Relaxed structures from a DFT study of Sc on Ga's site at the prismatic stacking fault on (11-20) in GaN (P63mc)

They can include metastable forms and reference structures, such as a clean host or a free molecule. Learned potentials proposed many of the starting structures, and made any amorphous part.

A guest at one site (Ga119N120Sc), relaxed in r2SCAN:
240
Lattice="10.3685 0 0 0 11.0286 0 -2.5921 0 24.0629" pbc="T T T"
Ga -0.003 0.919 0.729
N 3.229 0.918 0.724
Ga 5.182 0.919 0.731
N 8.413 0.918 0.73
N 0.636 4.596 0.731
Ga 2.589 4.597 0.729
N 5.821 4.597 0.732
Ga 7.774 4.596 0.732
Ga -0.003 6.433 0.73
N 3.229 6.433 0.729
Ga 5.182 6.433 0.731
N 8.413 6.434 0.731
N 0.636 10.11 0.73
Ga 2.589 10.11 0.728
N 5.821 10.11 0.731
Ga 7.774 10.11 0.731
N 0.636 1.838 2.318
Ga 2.589 1.838 2.311
N 5.822 1.838 2.319
Ga 7.774 1.838 2.32
Ga -0.003 3.675 2.32
N 3.229 3.676 2.318
Ga 5.182 3.675 2.321
N 8.413 3.676 2.322
N 0.636 7.351 2.322
Ga 2.59 7.352 2.32
N 5.821 7.352 2.323
Ga 7.774 7.352 2.322
Ga -0.003 9.189 2.32
N 3.229 9.188 2.317
Ga 5.182 9.188 2.32
N 8.413 9.189 2.321
Ga -0.004 0.915 3.906
N 3.23 0.916 3.893
Ga 5.182 0.916 3.905
N 8.413 0.918 3.908
N 0.636 4.593 3.911
Ga 2.589 4.596 3.907
N 5.821 4.593 3.912
Ga 7.774 4.596 3.912
Ga -0.003 6.43 3.912
N 3.229 6.432 3.909
Ga 5.182 6.43 3.912
N 8.413 6.433 3.913
N 0.636 10.106 3.911
Ga 2.59 10.108 3.906
N 5.821 10.106 3.911
Ga 7.774 10.109 3.911
N 0.635 1.834 5.497
Ga 2.588 1.839 5.474
N 5.823 1.834 5.495
Ga 7.775 1.839 5.498
Ga -0.003 3.672 5.502
N 3.229 3.676 5.497
Ga 5.183 3.671 5.501
N 8.413 3.678 5.505
N 0.636 7.346 5.506
N 5.821 7.346 5.505
Ga 2.59 7.35 5.501
Ga 7.774 7.353 5.504
Ga -0.002 9.184 5.502
N 3.229 9.186 5.496
Ga 5.182 9.184 5.501
N 8.413 9.191 5.504
N 3.23 0.916 7.043
Ga -0.005 0.902 7.081
Ga 5.179 0.904 7.074
N 8.415 0.922 7.087
N 0.637 4.585 7.094
Ga 2.587 4.602 7.083
N 5.821 4.585 7.094
Ga 7.771 4.605 7.091
Ga -0.006 6.418 7.091
N 3.229 6.435 7.092
Ga 5.179 6.417 7.089
N 8.412 6.439 7.096
N 0.637 10.096 7.093
Ga 2.589 10.113 7.079
N 5.819 10.097 7.094
Ga 7.771 10.117 7.089
Ga 2.594 1.845 8.628
N 0.645 1.828 8.668
N 5.842 1.836 8.652
Ga 7.778 1.858 8.678
Ga 0.001 3.654 8.69
N 3.238 3.674 8.668
Ga 5.184 3.654 8.689
N 8.426 3.681 8.678
N 0.646 7.341 8.681
N 5.83 7.34 8.679
Ga 2.59 7.355 8.691
Ga 7.775 7.366 8.693
Ga -0.001 9.168 8.69
N 3.237 9.176 8.664
Ga 5.182 9.164 8.687
N 8.424 9.19 8.675
N 3.284 0.933 10.116
Ga -0.016 0.932 10.231
Ga 5.208 0.912 10.198
N 8.41 0.973 10.239
N 0.655 4.531 10.25
N 5.839 4.531 10.248
Ga 2.596 4.57 10.236
Ga 7.783 4.575 10.245
Ga 0.004 6.442 10.244
Ga 5.19 6.44 10.243
N 3.247 6.472 10.247
N 8.43 6.486 10.248
N 5.846 10.043 10.24
N 0.648 10.056 10.244
Ga 2.596 10.081 10.218
Ga 7.783 10.089 10.238
Ga 7.761 0.937 12.096
N 0.589 0.982 12.092
Sc 2.65 1.008 12.076
N 5.795 0.982 12.092
N 3.243 4.507 12.097
N 8.435 4.538 12.095
Ga 0.008 4.579 12.103
Ga 5.19 4.573 12.1
Ga 2.597 6.439 12.097
Ga 7.779 6.446 12.098
N 0.656 6.487 12.094
N 5.835 6.486 12.094
N 3.258 9.997 12.062
Ga -0.013 10.102 12.096
Ga 5.192 10.076 12.086
N 8.412 10.054 12.092
Ga -0.002 7.374 13.646
Ga 5.18 7.37 13.648
Ga 2.589 9.17 13.64
Ga 7.771 9.172 13.65
N 8.4 1.836 13.668
Ga -0.023 1.862 13.659
Ga 5.203 1.875 13.692
N 0.645 3.685 13.673
Ga 2.596 3.687 13.702
N 5.841 3.699 13.671
Ga 7.778 3.668 13.654
N 3.235 7.342 13.664
N 8.422 7.348 13.66
N 0.643 9.201 13.657
N 5.827 9.196 13.663
N 3.285 1.903 13.809
N 0.633 6.451 15.247
N 5.822 6.451 15.249
N 3.223 10.106 15.244
N 8.415 10.101 15.245
N 0.633 0.932 15.252
Ga 2.59 0.922 15.299
N 5.832 0.922 15.267
Ga 7.775 0.906 15.262
Ga -0.006 4.615 15.259
N 3.23 4.623 15.278
Ga 5.18 4.618 15.259
N 8.414 4.594 15.252
Ga 2.583 6.443 15.264
Ga 7.772 6.428 15.252
Ga -0.003 10.124 15.25
Ga 5.176 10.123 15.251
Ga -0.002 1.846 16.845
N 8.415 1.84 16.843
N 0.639 3.684 16.841
N 5.82 3.683 16.841
Ga 7.774 3.677 16.841
Ga -0.004 7.362 16.84
N 3.229 7.364 16.847
Ga 5.182 7.362 16.841
N 8.412 7.354 16.838
N 0.636 9.199 16.838
Ga 2.589 9.197 16.842
N 5.82 9.199 16.839
Ga 7.773 9.192 16.838
N 3.229 1.843 16.883
Ga 5.18 1.844 16.851
Ga 2.593 3.681 16.854
N 0.635 0.923 18.436
N 5.823 0.923 18.439
Ga 7.774 0.921 18.434
N -1.956 4.598 18.432
Ga -0.002 4.601 18.433
N 3.23 4.603 18.442
Ga 5.182 4.601 18.434
N 0.636 6.439 18.43
Ga 2.59 6.439 18.435
N 5.821 6.439 18.431
Ga 7.773 6.436 18.431
N -1.956 10.112 18.43
Ga -0.004 10.115 18.431
N 3.228 10.114 18.436
Ga 5.182 10.115 18.433
Ga 2.587 0.922 18.456
N -1.956 1.842 20.024
Ga -0.004 1.843 20.025
N 3.23 1.844 20.039
Ga 5.182 1.842 20.028
N 0.637 3.68 20.023
Ga 2.59 3.68 20.029
N 5.821 3.68 20.024
Ga 7.774 3.679 20.023
N -1.956 7.355 20.021
Ga -0.003 7.356 20.022
N 3.229 7.356 20.026
Ga 5.182 7.356 20.023
N 0.636 9.193 20.021
Ga 2.589 9.193 20.025
N 5.821 9.193 20.022
Ga 7.773 9.193 20.021
N 0.636 0.92 21.613
Ga 2.589 0.921 21.621
N 5.821 0.92 21.616
Ga 7.774 0.92 21.613
N -1.956 4.598 21.613
Ga -0.003 4.599 21.613
N 3.229 4.6 21.618
Ga 5.182 4.599 21.614
N 0.636 6.436 21.612
Ga 2.59 6.436 21.615
N 5.821 6.436 21.613
Ga 7.774 6.435 21.612
N -1.956 10.112 21.612
Ga -0.003 10.112 21.612
N 3.229 10.112 21.615
Ga 5.182 10.112 21.613
N -1.956 1.84 23.203
Ga -0.003 1.84 23.201
N 3.229 1.841 23.208
Ga 5.182 1.84 23.205
N 0.636 3.677 23.202
Ga 2.59 3.678 23.206
N 5.821 3.677 23.204
Ga 7.774 3.677 23.203
N -1.956 7.354 23.203
Ga -0.003 7.354 23.202
N 3.229 7.354 23.205
Ga 5.182 7.354 23.204
N 0.637 9.191 23.201
Ga 2.589 9.191 23.204
N 5.821 9.191 23.203
Ga 7.774 9.191 23.202

A guest at one site (Ga119N120Sc), relaxed in r2SCAN:
240
Lattice="10.3685 0 0 0 11.0286 0 -2.5921 0 24.0629" pbc="T T T"
Ga -0.002 0.921 0.732
N 3.229 0.921 0.731
Ga 5.182 0.92 0.733
N 8.413 0.921 0.733
N 0.637 4.598 0.731
Ga 2.589 4.598 0.731
N 5.822 4.598 0.735
Ga 7.774 4.598 0.733
Ga -0.002 6.435 0.731
N 3.229 6.435 0.73
Ga 5.182 6.435 0.733
N 8.413 6.435 0.732
N 0.637 10.112 0.73
Ga 2.59 10.112 0.73
N 5.821 10.112 0.732
Ga 7.774 10.112 0.732
N 0.637 1.841 2.322
Ga 2.59 1.841 2.321
N 5.821 1.841 2.323
Ga 7.774 1.841 2.323
Ga -0.003 3.678 2.321
N 3.229 3.678 2.32
Ga 5.182 3.678 2.323
N 8.413 3.678 2.323
N 0.637 7.355 2.321
Ga 2.59 7.356 2.319
N 5.821 7.356 2.322
Ga 7.774 7.356 2.322
Ga -0.003 9.193 2.321
N 3.229 9.193 2.32
Ga 5.182 9.193 2.321
N 8.413 9.193 2.322
Ga -0.003 0.921 3.912
N 3.229 0.923 3.911
Ga 5.182 0.92 3.913
N 8.413 0.923 3.913
N 0.636 4.598 3.911
Ga 2.589 4.6 3.907
N 5.821 4.598 3.911
Ga 7.774 4.6 3.911
Ga -0.003 6.435 3.91
N 3.229 6.438 3.908
Ga 5.182 6.435 3.911
N 8.413 6.437 3.912
N 0.636 10.112 3.911
Ga 2.589 10.115 3.908
N 5.821 10.112 3.911
Ga 7.774 10.114 3.911
N 0.637 1.839 5.504
Ga 2.59 1.846 5.501
N 5.821 1.839 5.504
Ga 7.774 1.844 5.504
Ga -0.003 3.676 5.501
N 3.23 3.682 5.495
Ga 5.182 3.676 5.5
N 8.413 3.681 5.503
N 0.636 7.354 5.502
Ga 2.59 7.36 5.497
N 5.821 7.353 5.502
Ga 7.774 7.359 5.502
Ga -0.003 9.191 5.501
N 3.229 9.198 5.499
Ga 5.182 9.191 5.501
N 8.413 9.196 5.503
Ga -0.005 0.913 7.091
N 3.229 0.935 7.093
Ga 5.179 0.912 7.089
N 8.413 0.931 7.096
N 0.636 4.59 7.091
Ga 2.586 4.609 7.076
N 5.821 4.59 7.089
Ga 7.771 4.609 7.087
Ga -0.007 6.424 7.085
N 3.228 6.443 7.085
Ga 5.179 6.424 7.086
N 8.412 6.443 7.093
N 0.636 10.108 7.091
Ga 2.586 10.132 7.079
N 5.822 10.107 7.09
Ga 7.771 10.126 7.087
N 0.648 1.836 8.68
N 5.831 1.835 8.679
Ga 2.592 1.857 8.696
Ga 7.776 1.858 8.694
Ga 0 3.661 8.688
N 3.241 3.683 8.658
Ga 5.185 3.66 8.684
N 8.425 3.683 8.673
N 0.644 7.354 8.668
Ga 2.586 7.389 8.667
N 5.832 7.352 8.67
Ga 7.775 7.375 8.687
Ga -0.004 9.177 8.685
N 3.241 9.205 8.655
Ga 5.185 9.175 8.682
N 8.422 9.199 8.672
Ga 0.009 0.931 10.242
Ga 5.189 0.927 10.239
N 3.247 0.961 10.243
N 8.435 0.973 10.244
N 0.654 4.551 10.236
Ga 2.601 4.616 10.194
N 5.846 4.554 10.225
Ga 7.781 4.592 10.228
Ga 0.007 6.457 10.236
N 3.242 6.531 10.224
Ga 5.183 6.46 10.234
N 8.434 6.499 10.243
N 0.655 10.049 10.242
N 5.842 10.048 10.239
Ga 2.597 10.078 10.226
Ga 7.783 10.092 10.237
N 3.277 4.546 12
Ga 2.601 0.881 12.093
Ga 7.783 0.924 12.091
N 0.656 0.966 12.095
N 5.846 0.962 12.084
N 8.405 4.541 12.083
Ga -0.02 4.585 12.084
Ga 5.209 4.582 12.073
N 0.655 6.489 12.089
Ga 2.6 6.458 12.075
N 5.837 6.496 12.085
Ga 7.778 6.454 12.091
N 3.248 10.005 12.07
N 8.433 10.045 12.088
Ga 0.005 10.085 12.093
Ga 5.19 10.08 12.087
Ga -0.024 1.844 13.646
Ga 5.205 1.821 13.649
Ga 7.767 3.656 13.646
Ga 0.002 7.367 13.647
Ga 5.182 7.366 13.646
Ga 2.594 9.158 13.645
Ga 7.775 9.169 13.645
N 3.279 1.705 13.661
N 8.402 1.824 13.661
Sc 2.619 3.646 13.664
N 0.555 3.681 13.66
N 5.802 3.677 13.665
N 3.236 7.331 13.663
N 8.425 7.345 13.659
N 0.649 9.192 13.661
N 5.83 9.193 13.66
N 0.635 0.923 15.245
N 0.634 6.442 15.249
N 5.827 6.455 15.248
Ga -0.004 10.115 15.25
N 8.414 10.095 15.244
Ga 2.589 0.871 15.263
N 5.828 0.916 15.258
Ga 7.773 0.9 15.257
Ga -0.03 4.61 15.258
Ga 5.199 4.622 15.28
N 8.389 4.589 15.251
Ga 2.589 6.443 15.28
Ga 7.772 6.43 15.251
N 3.229 10.072 15.254
Ga 5.18 10.112 15.252
N 3.267 4.646 15.354
Ga 0.002 1.84 16.839
N 3.226 1.833 16.838
Ga 5.182 1.838 16.841
N 8.417 1.833 16.838
N 0.635 3.681 16.84
Ga 7.775 3.669 16.847
N 8.414 7.35 16.84
Ga -0.002 7.356 16.843
Ga 5.182 7.358 16.844
N 0.635 9.194 16.84
N 5.824 9.194 16.842
Ga 7.776 9.187 16.84
Ga 2.593 3.681 16.877
N 5.827 3.673 16.853
N 3.23 7.364 16.861
Ga 2.588 9.188 16.854
N 0.638 0.921 18.433
Ga 2.59 0.921 18.438
N 5.821 0.921 18.434
Ga 7.775 0.918 18.432
N -1.954 4.594 18.435
Ga -0.002 4.597 18.436
Ga 5.182 4.595 18.441
N 0.638 6.434 18.433
Ga 2.592 6.432 18.442
N 5.821 6.433 18.433
Ga 7.774 6.431 18.432
N -1.955 10.109 18.431
Ga -0.003 10.113 18.432
N 3.23 10.114 18.438
Ga 5.183 10.112 18.433
N 3.23 4.594 18.465
N -1.955 1.838 20.022
Ga -0.003 1.839 20.024
N 3.23 1.839 20.028
Ga 5.183 1.839 20.025
N 0.636 3.676 20.027
Ga 2.588 3.675 20.043
N 5.823 3.676 20.029
Ga 7.775 3.676 20.026
N -1.955 7.353 20.022
Ga -0.002 7.354 20.023
N 3.23 7.355 20.03
Ga 5.182 7.354 20.024
N 0.637 9.192 20.022
Ga 2.59 9.192 20.027
N 5.822 9.191 20.023
Ga 7.774 9.191 20.022
N 0.637 0.92 21.614
Ga 2.59 0.919 21.617
N 5.822 0.919 21.615
Ga 7.774 0.919 21.614
N -1.955 4.597 21.615
Ga -0.003 4.597 21.616
N 3.23 4.598 21.626
Ga 5.183 4.597 21.618
N 0.637 6.434 21.614
Ga 2.59 6.435 21.618
N 5.822 6.434 21.615
Ga 7.774 6.434 21.613
N -1.955 10.111 21.613
Ga -0.002 10.111 21.613
N 3.23 10.111 21.616
Ga 5.182 10.111 21.614
N -1.955 1.84 23.204
Ga -0.002 1.84 23.204
N 3.229 1.84 23.206
Ga 5.182 1.84 23.205
N 0.637 3.677 23.205
Ga 2.59 3.677 23.211
N 5.822 3.677 23.207
Ga 7.774 3.677 23.205
N -1.955 7.355 23.203
Ga -0.002 7.355 23.203
N 3.229 7.355 23.207
Ga 5.182 7.355 23.205
N 0.637 9.192 23.203
Ga 2.59 9.192 23.206
N 5.821 9.192 23.205
Ga 7.774 9.192 23.203

A guest at one site (Ga119N120Sc), relaxed in r2SCAN:
240
Lattice="10.3685 0 0 0 11.0286 0 -2.5921 0 24.0629" pbc="T T T"
Ga -0.003 0.919 0.734
N 3.228 0.919 0.733
Ga 5.181 0.919 0.739
N 8.413 0.919 0.735
N 0.636 4.596 0.733
Ga 2.589 4.596 0.733
N 5.821 4.597 0.736
Ga 7.774 4.596 0.734
Ga -0.003 6.433 0.732
N 3.228 6.434 0.732
Ga 5.181 6.433 0.735
N 8.413 6.434 0.733
N 0.636 10.11 0.732
Ga 2.589 10.11 0.732
N 5.821 10.11 0.735
Ga 7.774 10.11 0.734
N 0.636 1.839 2.324
Ga 2.589 1.839 2.323
N 5.821 1.839 2.327
Ga 7.774 1.839 2.325
Ga -0.003 3.676 2.323
N 3.228 3.676 2.323
Ga 5.182 3.676 2.325
N 8.413 3.676 2.324
N 0.636 7.353 2.323
Ga 2.589 7.353 2.322
N 5.821 7.353 2.325
Ga 7.774 7.353 2.323
Ga -0.003 9.19 2.323
N 3.228 9.19 2.322
Ga 5.181 9.19 2.324
N 8.413 9.19 2.324
Ga -0.003 0.917 3.913
N 3.229 0.919 3.911
Ga 5.181 0.917 3.915
N 8.413 0.92 3.914
N 0.636 4.594 3.913
Ga 2.589 4.597 3.912
N 5.821 4.595 3.915
Ga 7.774 4.597 3.914
Ga -0.003 6.432 3.913
N 3.229 6.434 3.911
Ga 5.182 6.432 3.914
N 8.413 6.434 3.913
N 0.636 10.108 3.913
Ga 2.589 10.111 3.912
N 5.821 10.108 3.914
Ga 7.774 10.111 3.914
N 0.636 1.835 5.504
Ga 2.589 1.841 5.5
N 5.821 1.835 5.505
Ga 7.774 1.841 5.504
Ga -0.003 3.673 5.504
N 3.229 3.678 5.503
Ga 5.182 3.673 5.505
N 8.413 3.679 5.506
N 0.636 7.349 5.504
N 5.821 7.349 5.505
Ga 2.589 7.355 5.501
Ga 7.774 7.355 5.504
Ga -0.003 9.187 5.504
N 3.229 9.192 5.503
Ga 5.182 9.187 5.504
N 8.413 9.193 5.506
Ga -0.006 0.907 7.088
N 3.229 0.926 7.087
Ga 5.179 0.907 7.088
N 8.413 0.926 7.094
N 0.636 4.587 7.095
Ga 2.587 4.606 7.087
N 5.82 4.586 7.096
Ga 7.771 4.606 7.091
Ga -0.006 6.421 7.088
N 3.229 6.439 7.089
Ga 5.179 6.42 7.088
N 8.413 6.44 7.094
N 0.636 10.102 7.094
Ga 2.587 10.122 7.086
N 5.821 10.102 7.094
Ga 7.771 10.121 7.09
N 0.647 1.833 8.674
N 5.832 1.833 8.674
Ga 2.59 1.855 8.68
Ga 7.776 1.856 8.69
Ga -0.001 3.658 8.691
N 3.239 3.679 8.674
Ga 5.183 3.657 8.691
N 8.423 3.68 8.678
N 0.646 7.348 8.673
N 5.832 7.346 8.673
Ga 2.59 7.371 8.681
Ga 7.775 7.37 8.689
Ga -0.001 9.171 8.689
N 3.24 9.192 8.668
Ga 5.183 9.169 8.688
N 8.424 9.194 8.675
Ga 0.004 0.93 10.235
Ga 5.193 0.926 10.231
N 3.251 0.959 10.217
N 8.432 0.971 10.239
N 0.656 4.541 10.242
N 5.839 4.54 10.243
Ga 2.598 4.587 10.231
Ga 7.781 4.582 10.239
Ga 0.004 6.45 10.237
N 3.248 6.497 10.232
Ga 5.189 6.451 10.236
N 8.431 6.49 10.242
N 5.84 10.046 10.242
N 0.657 10.05 10.243
Ga 2.599 10.084 10.234
Ga 7.782 10.09 10.239
Ga 2.596 0.949 12.05
Ga 7.785 0.93 12.087
N 0.65 0.979 12.085
N 5.849 0.968 12.077
N 8.433 4.542 12.087
Ga 0.005 4.585 12.091
N 3.248 4.565 12.077
Ga 5.189 4.59 12.091
Ga 7.783 6.45 12.091
N 0.653 6.494 12.085
Ga 2.595 6.454 12.079
N 5.842 6.494 12.085
Ga 0.01 10.094 12.093
N 3.243 10.054 12.087
Ga 5.187 10.093 12.091
N 8.437 10.051 12.088
N 3.272 1.889 13.545
Ga -0.023 1.861 13.636
Ga 5.2 1.873 13.611
Ga 2.59 3.683 13.62
Ga 7.776 3.667 13.643
N 3.24 7.326 13.648
Ga -0.001 7.369 13.643
Ga 5.182 7.367 13.64
Ga 2.593 9.143 13.633
N 5.837 9.189 13.648
Ga 7.776 9.168 13.637
N 8.402 1.836 13.654
N 0.644 3.684 13.655
N 5.836 3.696 13.656
N 8.424 7.344 13.658
N 0.645 9.195 13.66
N 0.56 0.931 15.243
Sc 2.631 0.913 15.244
N 5.783 0.93 15.242
Ga 7.757 0.909 15.247
Ga -0.003 4.608 15.248
N 3.224 4.58 15.244
Ga 5.177 4.608 15.248
N 8.415 4.589 15.243
N 0.638 6.443 15.242
Ga 2.589 6.419 15.247
N 5.818 6.444 15.242
Ga 7.77 6.423 15.247
N 3.262 9.988 15.243
Ga -0.027 10.116 15.248
Ga 5.197 10.09 15.248
N 8.39 10.096 15.242
Ga -0.025 1.846 16.843
N 8.389 1.838 16.84
N 0.633 3.683 16.839
N 5.826 3.695 16.838
Ga 7.774 3.683 16.838
N 3.228 7.325 16.848
N 8.413 7.346 16.835
Ga -0.003 7.352 16.837
Ga 5.181 7.35 16.84
N 0.633 9.192 16.835
Ga 2.591 9.156 16.847
N 5.826 9.187 16.847
Ga 7.775 9.183 16.842
N 3.261 1.893 16.94
Ga 5.199 1.858 16.866
Ga 2.59 3.699 16.864
N 0.633 0.924 18.433
N 5.826 0.917 18.444
Ga 7.774 0.916 18.438
N -1.956 4.596 18.433
Ga -0.004 4.599 18.434
Ga 5.181 4.602 18.436
N 0.633 6.437 18.433
Ga 2.586 6.435 18.446
N 5.822 6.437 18.435
Ga 7.774 6.434 18.432
N -1.953 10.108 18.431
Ga 0 10.111 18.43
N 3.224 10.109 18.431
Ga 5.18 10.111 18.432
Ga 2.59 0.926 18.467
N 3.229 4.61 18.453
N -1.955 1.839 20.026
Ga -0.003 1.84 20.027
Ga 5.181 1.839 20.031
N 0.637 3.677 20.024
Ga 2.59 3.676 20.033
N 5.82 3.677 20.024
Ga 7.773 3.676 20.024
N -1.957 7.354 20.023
Ga -0.004 7.356 20.024
N 3.229 7.359 20.03
Ga 5.182 7.356 20.025
N 0.636 9.193 20.023
Ga 2.589 9.194 20.028
N 5.82 9.193 20.024
Ga 7.773 9.192 20.023
N 3.229 1.839 20.054
N 0.635 0.919 21.618
Ga 2.587 0.918 21.633
N 5.822 0.919 21.62
Ga 7.774 0.919 21.617
N -1.956 4.596 21.614
Ga -0.003 4.597 21.615
N 3.229 4.599 21.621
Ga 5.181 4.597 21.616
N 0.636 6.435 21.614
Ga 2.589 6.435 21.618
N 5.82 6.434 21.615
Ga 7.773 6.434 21.614
N -1.956 10.11 21.614
Ga -0.004 10.111 21.615
N 3.228 10.111 21.62
Ga 5.182 10.111 21.616
N -1.956 1.84 23.207
Ga -0.004 1.84 23.207
N 3.229 1.841 23.217
Ga 5.182 1.839 23.209
N 0.636 3.677 23.205
Ga 2.589 3.677 23.21
N 5.821 3.677 23.206
Ga 7.773 3.677 23.205
N -1.956 7.353 23.205
Ga -0.003 7.353 23.205
N 3.229 7.354 23.208
Ga 5.182 7.353 23.206
N 0.636 9.191 23.205
Ga 2.589 9.19 23.208
N 5.821 9.191 23.206
Ga 7.773 9.191 23.205

A guest at one site (Ga119N120Sc), relaxed in r2SCAN:
240
Lattice="10.3685 0 0 0 11.0286 0 -2.5921 0 24.0629" pbc="T T T"
Ga -0.003 0.919 0.734
N 3.229 0.919 0.734
Ga 5.182 0.919 0.737
N 8.413 0.919 0.736
N 0.636 4.597 0.735
Ga 2.589 4.597 0.736
N 5.821 4.598 0.746
Ga 7.774 4.597 0.738
Ga -0.003 6.434 0.734
N 3.229 6.434 0.734
Ga 5.182 6.435 0.739
N 8.413 6.434 0.735
N 0.636 10.11 0.734
Ga 2.589 10.111 0.734
N 5.821 10.111 0.737
Ga 7.774 10.111 0.735
N 0.636 1.839 2.325
Ga 2.589 1.84 2.324
N 5.821 1.839 2.327
Ga 7.774 1.84 2.326
Ga -0.003 3.677 2.325
N 3.228 3.677 2.325
Ga 5.181 3.677 2.331
N 8.413 3.677 2.328
N 0.636 7.354 2.325
Ga 2.589 7.355 2.324
N 5.821 7.355 2.328
Ga 7.774 7.355 2.326
Ga -0.003 9.191 2.325
N 3.229 9.192 2.325
Ga 5.182 9.191 2.327
N 8.413 9.192 2.326
Ga -0.003 0.919 3.915
N 3.229 0.921 3.915
Ga 5.182 0.919 3.917
N 8.413 0.921 3.916
N 0.636 4.596 3.915
Ga 2.589 4.598 3.914
N 5.821 4.596 3.919
Ga 7.774 4.598 3.916
Ga -0.003 6.434 3.915
N 3.229 6.436 3.915
Ga 5.182 6.434 3.917
N 8.413 6.436 3.916
N 0.636 10.11 3.915
Ga 2.589 10.113 3.914
N 5.821 10.11 3.917
Ga 7.774 10.112 3.916
N 0.636 1.837 5.507
Ga 2.59 1.843 5.505
N 5.821 1.837 5.508
Ga 7.774 1.843 5.507
Ga -0.003 3.675 5.505
N 3.229 3.68 5.504
Ga 5.182 3.675 5.507
N 8.413 3.68 5.508
N 0.636 7.352 5.507
Ga 2.59 7.358 5.505
N 5.821 7.352 5.508
Ga 7.774 7.357 5.507
Ga -0.003 9.189 5.506
N 3.229 9.195 5.506
Ga 5.182 9.189 5.507
N 8.413 9.195 5.508
Ga -0.005 0.909 7.091
N 3.229 0.928 7.095
Ga 5.179 0.908 7.092
N 8.413 0.928 7.097
N 0.636 4.59 7.095
Ga 2.587 4.61 7.086
N 5.821 4.59 7.096
Ga 7.771 4.609 7.091
Ga -0.005 6.424 7.091
N 3.228 6.444 7.094
Ga 5.179 6.424 7.092
N 8.413 6.443 7.097
N 0.636 10.104 7.096
Ga 2.587 10.124 7.09
N 5.821 10.103 7.097
Ga 7.771 10.123 7.092
N 0.647 1.835 8.677
N 5.832 1.835 8.677
Ga 2.591 1.859 8.689
Ga 7.775 1.858 8.693
Ga -0.002 3.659 8.689
N 3.24 3.681 8.667
Ga 5.184 3.659 8.689
N 8.423 3.682 8.676
N 0.647 7.351 8.677
Ga 2.591 7.376 8.688
N 5.832 7.35 8.677
Ga 7.775 7.373 8.693
Ga -0.001 9.174 8.692
N 3.239 9.199 8.675
Ga 5.183 9.174 8.692
N 8.423 9.197 8.678
Ga 0.006 0.936 10.24
Ga 5.19 0.936 10.24
N 3.248 0.98 10.241
N 8.432 0.978 10.245
N 0.654 4.542 10.239
N 5.843 4.541 10.239
Ga 2.596 4.583 10.222
Ga 7.783 4.583 10.237
Ga 0.005 6.45 10.239
Ga 5.19 6.448 10.238
N 3.249 6.493 10.236
N 8.432 6.492 10.245
N 0.656 10.056 10.244
Ga 2.598 10.1 10.237
N 5.84 10.055 10.244
Ga 7.782 10.097 10.24
Ga 2.599 0.936 12.09
Ga 7.782 0.935 12.094
N 0.657 0.977 12.089
N 5.84 0.977 12.088
N 3.249 4.528 12.056
N 8.434 4.538 12.086
Ga 0.006 4.58 12.088
Ga 5.189 4.575 12.084
Ga 2.6 6.442 12.083
Ga 7.781 6.446 12.093
N 0.658 6.487 12.087
N 5.839 6.485 12.088
Ga 0.005 10.098 12.092
N 3.249 10.06 12.083
Ga 5.191 10.097 12.092
N 8.432 10.055 12.089
Ga 0.002 1.855 13.643
Ga 5.182 1.854 13.642
Ga 2.591 3.661 13.608
N 5.837 3.675 13.644
Ga 7.776 3.654 13.635
Ga -0.001 7.371 13.638
N 3.24 7.359 13.634
Ga 5.183 7.373 13.636
Ga 2.588 9.171 13.626
Ga 7.777 9.171 13.64
N 3.236 1.83 13.659
N 8.427 1.831 13.658
N 0.644 3.682 13.655
N 8.424 7.347 13.654
N 0.645 9.196 13.653
N 5.834 9.195 13.652
N 3.262 4.641 15.138
N 0.634 0.923 15.242
Ga 2.588 0.871 15.236
N 5.826 0.917 15.23
Ga 7.772 0.901 15.24
Ga -0.028 4.61 15.239
Ga 5.197 4.622 15.217
N 8.39 4.589 15.236
N 0.633 6.443 15.238
Ga 2.588 6.444 15.22
Ga 7.772 6.43 15.244
N 5.826 6.456 15.239
Ga -0.005 10.115 15.245
N 3.228 10.072 15.228
Ga 5.179 10.113 15.242
N 8.413 10.096 15.24
N 3.263 1.714 16.833
Ga -0.025 1.832 16.835
Ga 5.2 1.807 16.835
N 8.391 1.828 16.834
N 0.559 3.68 16.833
Sc 2.632 3.672 16.836
N 5.785 3.679 16.834
Ga 7.761 3.673 16.835
N 3.225 7.341 16.834
N 8.416 7.349 16.834
Ga 0.001 7.355 16.835
Ga 5.18 7.355 16.835
N 0.638 9.193 16.834
Ga 2.592 9.182 16.835
N 5.819 9.195 16.834
Ga 7.774 9.187 16.835
N 0.634 0.917 18.428
Ga 2.591 0.884 18.44
N 5.826 0.912 18.44
Ga 7.775 0.912 18.435
N -1.978 4.596 18.433
Ga -0.025 4.6 18.435
N 0.634 6.436 18.432
N 5.826 6.449 18.431
Ga 7.775 6.44 18.43
N -1.955 10.103 18.429
Ga -0.003 10.106 18.429
N 3.229 10.081 18.441
Ga 5.181 10.104 18.433
Ga 5.2 4.612 18.458
N 3.263 4.651 18.532
Ga 2.591 6.456 18.455
N -1.952 1.836 20.022
Ga 0.001 1.838 20.022
N 3.225 1.837 20.022
Ga 5.18 1.837 20.024
N 0.634 3.679 20.024
N 5.826 3.672 20.035
Ga 7.775 3.673 20.03
N -1.955 7.353 20.025
Ga -0.003 7.354 20.026
N 3.229 7.367 20.044
Ga 5.181 7.357 20.028
N 0.634 9.192 20.025
Ga 2.587 9.191 20.038
N 5.823 9.192 20.027
Ga 7.775 9.19 20.024
Ga 2.591 3.683 20.059
N 0.637 0.921 21.616
Ga 2.59 0.922 21.62
N 5.82 0.921 21.617
Ga 7.774 0.92 21.615
N -1.955 4.596 21.618
Ga -0.003 4.596 21.619
N 3.229 4.596 21.646
Ga 5.181 4.595 21.623
N 0.637 6.434 21.616
Ga 2.591 6.433 21.625
N 5.82 6.433 21.616
Ga 7.773 6.433 21.615
N -1.956 10.111 21.615
Ga -0.004 10.112 21.616
N 3.229 10.116 21.622
Ga 5.182 10.112 21.617
N -1.956 1.839 23.206
Ga -0.003 1.839 23.207
N 3.229 1.84 23.211
Ga 5.182 1.839 23.208
N 0.635 3.676 23.21
Ga 2.588 3.676 23.225
N 5.822 3.676 23.212
Ga 7.774 3.677 23.209
N -1.956 7.353 23.206
Ga -0.003 7.354 23.206
N 3.229 7.356 23.213
Ga 5.182 7.354 23.208
N 0.636 9.192 23.206
Ga 2.59 9.193 23.21
N 5.821 9.191 23.207
Ga 7.774 9.191 23.206
